Relaxed crystal structures

La2MgVO6 (P21/c), relaxed in r2SCAN+U:
{"group": "P2_1/n", "cell": {"a": 5.529, "b": 5.501, "c": 7.881, "beta": 89.83}, "sites": [["La", "4e", 0.9952, 0.0288, 0.2479], ["Mg", "2c", 0.5, 0, 0.5], ["V", "2b", 0.5, 0, 0], ["O", "4e", 0.0729, 0.488, 0.2556], ["O", "4e", 0.7054, 0.2694, 0.0375], ["O", "4e", 0.7228, 0.288, 0.4604]]}

CaLa2VO6 (P21/c), relaxed in r2SCAN+U:
{"group": "P2_1/n", "cell": {"a": 5.652, "b": 5.796, "c": 8.154, "beta": 90.08}, "sites": [["La", "4e", 0.9888, 0.0501, 0.247], ["Ca", "2c", 0.5, 0, 0.5], ["V", "2b", 0.5, 0, 0], ["O", "4e", 0.1018, 0.4633, 0.2684], ["O", "4e", 0.6734, 0.2723, 0.0561], ["O", "4e", 0.7172, 0.3181, 0.4482]]}

Y2MgVO6 (P21/c), relaxed in r2SCAN+U:
{"group": "P2_1/n", "cell": {"a": 5.262, "b": 5.529, "c": 7.627, "beta": 89.44}, "sites": [["Y", "4e", 0.9835, 0.0659, 0.2466], ["Mg", "2c", 0.5, 0, 0.5], ["V", "2b", 0.5, 0, 0], ["O", "4e", 0.1085, 0.4604, 0.2548], ["O", "4e", 0.6785, 0.2879, 0.0568], ["O", "4e", 0.6993, 0.3083, 0.4443]]}

Ca2SnVO6 (P21/c), relaxed in r2SCAN+U:
{"group": "P2_1/n", "cell": {"a": 5.409, "b": 5.523, "c": 7.76, "beta": 90.22}, "sites": [["Ca", "4e", 0.9881, 0.0481, 0.2497], ["Sn", "2c", 0.5, 0, 0.5], ["V", "2b", 0.5, 0, 0], ["O", "4e", 0.0911, 0.4718, 0.2547], ["O", "4e", 0.6899, 0.281, 0.0447], ["O", "4e", 0.7092, 0.2975, 0.45]]}

Ca2HfVO6 (P21/c), relaxed in r2SCAN+U:
{"group": "P2_1/n", "cell": {"a": 5.431, "b": 5.534, "c": 7.811, "beta": 90.08}, "sites": [["Ca", "4e", 0.9903, 0.0458, 0.2494], ["Hf", "2c", 0.5, 0, 0.5], ["V", "2b", 0.5, 0, 0], ["O", "4e", 0.0865, 0.4732, 0.2559], ["O", "4e", 0.6902, 0.2814, 0.0442], ["O", "4e", 0.7099, 0.3003, 0.453]]}

La2ZnVO6 (P21/c), relaxed in r2SCAN+U:
{"group": "P2_1/n", "cell": {"a": 5.547, "b": 5.541, "c": 7.906, "beta": 89.78}, "sites": [["La", "4e", 0.9942, 0.0353, 0.2475], ["Zn", "2c", 0.5, 0, 0.5], ["V", "2b", 0.5, 0, 0], ["O", "4e", 0.0779, 0.484, 0.2567], ["O", "4e", 0.6962, 0.2709, 0.0401], ["O", "4e", 0.719, 0.2933, 0.4577]]}

Mg2SnVO6 (P1), relaxed in r2SCAN+U:
{"group": "P1", "cell": {"a": 5.54, "b": 5.49, "c": 5.503, "alpha": 56.03, "beta": 54.87, "gamma": 56.31}, "sites": [["Mg", "1a", 0.358, 0.358, 0.358], ["Mg", "1a", 0.655, 0.6424, 0.6397], ["V", "1a", 0.1569, 0.1555, 0.1419], ["Sn", "1a", 0.8656, 0.8473, 0.8601], ["O", "1a", 0.545, 0.95, 0.2558], ["O", "1a", 0.2553, 0.5397, 0.956], ["O", "1a", 0.9605, 0.2452, 0.5437], ["O", "1a", 0.421, 0.0507, 0.7964], ["O", "1a", 0.7797, 0.4301, 0.0625], ["O", "1a", 0.0412, 0.7791, 0.4411]]}

La2AlVO6 (P21/c), relaxed in r2SCAN:
{"group": "P2_1/c", "cell": {"a": 7.763, "b": 5.45, "c": 5.422, "beta": 89.32}, "sites": [["La", "4e", 0.2564, 1.0012, 0.0063], ["V", "2c", 0, 0.5, 0], ["Al", "2d", 0.5, 0.5, 0], ["O", "4e", 0.2595, 0.0451, 0.5008], ["O", "4e", 0.0229, 0.7109, 0.2928], ["O", "4e", 0.4782, 0.7615, 0.239]]}

La2AlVO6 (P21/c), relaxed in r2SCAN+U:
{"group": "P2_1/c", "cell": {"a": 7.85, "b": 5.435, "c": 5.401, "beta": 89.4}, "sites": [["La", "4e", 0.2593, 1.0019, 0.007], ["V", "2c", 0, 0.5, 0], ["Al", "2d", 0.5, 0.5, 0], ["O", "4e", 0.2615, 0.0475, 0.4995], ["O", "4e", 0.023, 0.7017, 0.2986], ["O", "4e", 0.4775, 0.7616, 0.2387]]}

Sr2TaVO6 (P4/mbm), relaxed in r2SCAN+U:
{"group": "P4/mbm", "cell": {"a": 5.544, "c": 8.097}, "sites": [["Sr", "4f", 0, 0.5, 0.279], ["Ta", "2a", 0, 0, 0], ["V", "2b", 0, 0, 0.5], ["O", "4e", 0, 0, 0.2408], ["O", "4g", 0.1962, 0.6962, 0], ["O", "4h", 0.254, 0.754, 0.5]]}

Sr2TaVO6 (C2), relaxed in r2SCAN+U:
{"group": "C2", "cell": {"a": 9.659, "b": 5.644, "c": 9.701, "beta": 108.51}, "sites": [["Sr", "2a", 0, 0.0003, 0], ["Sr", "2b", 0, 0.5, 0.5], ["Sr", "4c", 0.2456, 0.0042, 0.7275], ["Ta", "4c", 0.1243, 0.5024, 0.8681], ["V", "4c", 0.1243, 0.0062, 0.3819], ["O", "2a", 0, 0.4545, 0], ["O", "2b", 0, 0.9552, 0.5], ["O", "4c", 0.0086, 0.7479, 0.2366], ["O", "4c", 0.0186, 0.2555, 0.7423], ["O", "4c", 0.2337, 0.2554, 0.5029], ["O", "4c", 0.2372, 0.7509, 0.0129], ["O", "4c", 0.2439, 0.0458, 0.2437]]}
